Relaxed structures from a DFT study of the aqueous cleavage of the Ta-O bond of TaO(OH)2-OTaO(OH)2 (a cluster model of Ta2O5) by HF; 3 further explicit waters

They can include metastable forms and fragments. Learned potentials proposed many of the starting structures.

The reactants' complex (1 F, 11 H, 10 O and 2 Ta atoms, singlet), relaxed in B3LYP-D4 in a continuum of water:
24
pbc="F F F"
O -2.179 0.326 1.6
Ta -0.309 0.523 1.708
O -0.218 1.215 3.509
O 0.306 2.242 0.978
O 0.14 -0.211 -0.001
Ta 0.82 -0.116 -1.838
O 1.238 1.74 -1.525
O 2.176 -1.42 -1.425
O 1.348 -0.003 -3.665
F 2.201 -2.423 1.1
O -1.006 -0.675 -2.339
O -3.154 -0.578 -0.66
O 0.706 -1.09 2.404
H 0.398 1.449 4.216
H 0.442 3 1.566
H 2.219 -1.793 -0.515
H 1.456 0.093 -4.617
H -2.395 -0.605 -1.298
H -1.201 -0.787 -3.282
H 0.98 2.085 -0.632
H -2.597 -0.008 0.74
H -3.8 0.025 -1.057
H 0.878 -1.136 3.357
H 1.55 -1.854 1.676

The products' complex (1 F, 11 H, 10 O and 2 Ta atoms, singlet), relaxed in B3LYP-D4 in a continuum of water:
24
pbc="F F F"
O -0.793 1.2 -1.027
Ta -1.396 1.247 1.106
O -2.034 0.975 2.908
O 0.44 0.923 1.362
O -1.269 3.175 1.129
Ta 1.9 -1.648 -1.013
O 1.396 0.087 -1.87
O 2.457 -2.465 -2.7
O 0.254 -2.236 -0.671
F 3.021 -2.97 -0.069
O 2.502 -0.466 0.507
O -3.162 1.15 0.315
O -1.47 -0.973 0.828
H -1.446 0.785 3.655
H 1.239 0.401 1.054
H 0.07 0.779 -1.351
H -2.046 3.742 1.004
H 3.002 -0.893 1.219
H -1.469 1.046 -1.705
H 2.073 0.746 -2.085
H -3.517 0.679 -0.452
H -0.791 -1.457 0.255
H -2.338 -1.348 0.61
H 3.376 -2.479 -3.009

An intermediate (1 F, 11 H, 10 O and 2 Ta atoms, singlet), relaxed in B3LYP-D4 in a continuum of water:
24
pbc="F F F"
O 0.612 1.175 -1.642
Ta 0.286 -0.83 -1.688
O 2.043 -1.437 -2.195
O -0.381 -0.542 -3.505
O 0.678 -0.701 0.23
Ta 0.475 0.047 1.99
O -1.48 0.158 1.539
O 0.765 1.928 0.801
O 0.381 -1.552 3.054
F 2.429 0.188 2.185
O 0.191 1.31 3.434
O -1.793 -0.228 -1.001
O -0.521 -2.603 -1.592
H 2.754 -1.616 -1.56
H -0.518 0.295 -3.97
H 0.681 1.757 -0.2
H 0.462 -2.458 2.72
H -0.075 2.237 3.503
H 0.261 1.765 -2.324
H -2.081 0.679 2.089
H -1.796 -0.035 -0.007
H -2.126 0.573 -1.435
H -1.457 -2.803 -1.453
H 0.21 2.691 1.025

An intermediate (1 F, 11 H, 10 O and 2 Ta atoms, singlet), relaxed in B3LYP-D4 in a continuum of water:
24
pbc="F F F"
O -0.503 -1.478 1.99
Ta 1.182 -0.634 1.627
O 1.634 -0.197 3.454
O 2.217 -2.253 1.526
O 0.395 -0.664 -0.376
Ta -1.555 -0.49 -1.244
O -1.685 1.267 -0.283
O -3.076 -0.154 -2.423
O -2.326 -1.51 -0.011
F -0.833 -1.809 -2.517
O -0.331 0.894 -2.774
O -0.03 1.268 1.736
O 2.525 0.506 0.787
H 1.268 0.52 3.993
H 3.155 -2.267 1.278
H -2.976 0.336 -3.253
H -1.271 -1.576 1.375
H -0.698 1.347 0.98
H 0.231 0.45 -3.43
H -1.601 2.096 -0.778
H 0.494 2.085 1.73
H 1.094 -0.438 -1.01
H 0.214 1.605 -2.398
H 2.476 1.095 0.021

An intermediate (1 F, 11 H, 10 O and 2 Ta atoms, singlet), relaxed in B3LYP-D4 in a continuum of water:
24
pbc="F F F"
O -1.521 1.843 -0.193
Ta 0.088 2.547 -0.465
O -0.11 4.453 -0.38
O 1.288 2.182 0.983
O 0.584 -0.143 -0.617
Ta 0.147 -1.519 1.205
O -1.376 -0.388 1.261
O 1.306 -0.238 2.192
O -0.178 -2.628 2.738
F 1.872 -2.257 0.582
O -0.647 -2.763 -0.11
O -1.149 -1.122 -2.32
O 0.758 2.274 -2.263
H -0.951 4.912 -0.229
H 1.297 1.321 1.482
H 2.249 -0.423 2.32
H -0.692 -3.45 2.7
H -1.987 -0.635 -2.295
H -0.136 -3.484 -0.508
H -1.541 0.445 0.74
H -1.242 -1.834 -1.649
H -0.03 -0.409 -1.373
H 1.489 -0.236 -0.957
H 0.481 1.549 -2.845
